Relaxed structures: R-3m Bi3Se4(0001) on Pm-3m CuAu3(111)

7 cells of Bi3Se4(0001) on 4 of CuAu3(111), with [5-4-10] along [10-1]; the film is strained by −1.2% and −1.2% in the plane and +2.0% along its normal. The learned potential PET-MAD placed the film on the substrate, for up to three pairs of terminations. DFT then relaxed up to 6 Å on each side of the interface, with the rest of the substrate held and the rest of the film rigid, and the same atoms of each slab alone.

The interface (60 Au, 21 Bi, 20 Cu and 28 Se atoms), relaxed in r2SCAN+rVV10:
129
Lattice="11.3102 0 0 -5.6551 9.7949 0 0 0 35.84" pbc="T T F"
Au 1.398 0.812 6.896
Au 4.26 0.805 6.896
Au 7.053 0.812 6.896
Au 9.915 0.805 6.896
Au 2.833 3.287 6.896
Au 8.488 3.287 6.896
Au -1.43 5.709 6.896
Au 1.433 5.702 6.896
Au 4.226 5.709 6.896
Au 7.088 5.702 6.896
Au 0.005 8.184 6.896
Au 5.66 8.184 6.896
Cu 0.002 3.27 7.074
Cu 5.657 3.27 7.074
Cu -2.826 8.167 7.074
Cu 2.83 8.167 7.074
Cu 5.649 0.004 9.248
Cu 11.304 0.004 9.248
Cu 2.822 4.901 9.248
Cu 8.477 4.901 9.248
Au 2.827 0.01 9.275
Au 8.482 0.01 9.275
Au 1.422 2.447 9.274
Au 4.235 2.446 9.275
Au 7.077 2.447 9.274
Au 9.89 2.446 9.275
Au -0.001 4.907 9.275
Au 5.654 4.907 9.275
Au -1.405 7.344 9.274
Au 1.407 7.343 9.275
Au 4.25 7.344 9.274
Au 7.062 7.343 9.275
Au 0 1.633 11.574
Cu 2.827 1.633 11.574
Au 5.655 1.633 11.574
Cu 8.483 1.633 11.574
Au -1.414 4.081 11.574
Au 1.414 4.081 11.574
Au 4.241 4.081 11.574
Au 7.069 4.081 11.574
Au -2.827 6.53 11.574
Cu 0 6.53 11.574
Au 2.828 6.53 11.574
Cu 5.655 6.53 11.574
Au -4.241 8.979 11.574
Au -1.414 8.979 11.574
Au 1.414 8.979 11.574
Au 4.241 8.979 11.574
Au 4.212 0.816 13.841
Au 7.067 0.839 13.845
Au 0.003 8.148 13.844
Au 1.382 0.822 13.901
Au 9.879 0.823 13.853
Cu -0.011 3.268 13.863
Au 2.813 3.254 13.86
Cu 5.669 3.26 13.881
Au 8.484 3.283 13.893
Au -1.413 5.716 13.857
Au 1.416 5.697 13.894
Au 4.248 5.7 13.86
Au 7.06 5.734 13.858
Cu 2.799 8.148 13.877
Cu -2.844 8.187 13.88
Au 5.634 8.157 13.863
Cu -0.008 9.79 15.986
Cu -2.828 4.933 16.149
Cu 2.852 4.872 16.149
Au 2.801 0.008 16.2
Au -1.387 2.401 16.191
Au 4.298 2.444 16.158
Au 1.43 2.51 16.2
Au 7.083 2.457 16.206
Au -0.072 4.885 16.189
Au 5.716 4.872 16.184
Au 1.405 7.331 16.201
Au 4.178 7.29 16.177
Au -4.266 7.415 16.184
Au -1.454 7.395 16.157
Au 2.795 9.737 16.153
Cu 5.614 9.774 16.15
Se 3.917 4.64 18.54
Se -3.209 5.93 18.543
Se 4.921 8.908 18.549
Se 0.019 3.227 18.686
Se 3.212 0.392 18.787
Se 7.24 1.859 18.78
Se 0.856 7.432 18.793
Bi 5.635 6.461 19.997
Bi -1.653 7.802 20.15
Bi 0.794 0.874 20.209
Bi 4.806 2.328 20.168
Bi 8.883 3.685 20.194
Bi 1.619 5.061 20.209
Bi 2.491 9.277 20.167
Se 6.452 4.174 22.145
Se 0.008 9.746 22.132
Se 9.7 1.352 22.2
Se 2.43 2.744 22.195
Se -0.805 5.543 22.195
Se 3.265 6.947 22.15
Se -4.052 8.312 22.151
Bi 3.237 0.404 23.814
Bi 7.277 1.803 23.814
Bi 0.006 3.202 23.814
Bi 4.045 4.601 23.814
Bi -3.226 6.001 23.814
Bi 0.814 7.4 23.814
Bi 4.853 8.799 23.814
Se 0.811 0.87 25.48
Se 4.85 2.269 25.48
Se 8.89 3.669 25.48
Se 1.619 5.068 25.48
Se 5.658 6.467 25.48
Se -1.613 7.866 25.48
Se 2.427 9.266 25.48
Bi 9.703 1.331 27.497
Bi 2.432 2.73 27.497
Bi 6.471 4.129 27.497
Bi -0.799 5.528 27.497
Bi 3.24 6.928 27.497
Bi -4.031 8.327 27.497
Bi 0.008 9.726 27.497
Se 3.235 0.398 28.928
Se 7.274 1.797 28.928
Se 0.004 3.197 28.928
Se 4.043 4.596 28.928
Se -3.228 5.995 28.928
Se 0.812 7.394 28.928
Se 4.851 8.794 28.928

The strained slab of R-3m Bi3Se4(0001) alone (21 Bi and 28 Se atoms), relaxed in r2SCAN+rVV10:
49
Lattice="11.3102 0 0 -5.6551 9.7949 0 0 0 24" pbc="T T F"
Se 3.228 0.422 6.937
Se 7.267 1.822 6.938
Se -0.003 3.221 6.938
Se 4.037 4.62 6.938
Se -3.234 6.02 6.938
Se 0.805 7.419 6.938
Se 4.844 8.819 6.938
Bi 0.794 0.876 8.339
Bi 4.832 2.275 8.338
Bi 8.872 3.675 8.339
Bi 1.601 5.074 8.339
Bi 5.641 6.473 8.338
Bi -1.63 7.872 8.339
Bi 2.409 9.272 8.339
Se 9.698 1.355 10.352
Se 2.427 2.755 10.352
Se 6.466 4.154 10.352
Se -0.805 5.553 10.352
Se 3.235 6.952 10.352
Se -4.037 8.351 10.351
Se 0.003 9.751 10.351
Bi 3.228 0.411 11.999
Bi 7.268 1.81 11.999
Bi -0.003 3.209 11.999
Bi 4.036 4.609 11.999
Bi -3.234 6.008 11.999
Bi 0.805 7.407 11.999
Bi 4.844 8.807 11.999
Se 0.802 0.877 13.664
Se 4.842 2.277 13.664
Se 8.881 3.676 13.664
Se 1.61 5.075 13.664
Se 5.65 6.474 13.664
Se -1.621 7.874 13.664
Se 2.418 9.273 13.664
Bi 9.694 1.338 15.682
Bi 2.423 2.737 15.682
Bi 6.463 4.136 15.682
Bi -0.808 5.536 15.682
Bi 3.231 6.935 15.682
Bi -4.04 8.334 15.682
Bi 0 9.733 15.682
Se 3.226 0.406 17.113
Se 7.266 1.805 17.113
Se -0.005 3.204 17.113
Se 4.034 4.603 17.113
Se -3.237 6.003 17.113
Se 0.803 7.402 17.113
Se 4.842 8.801 17.113
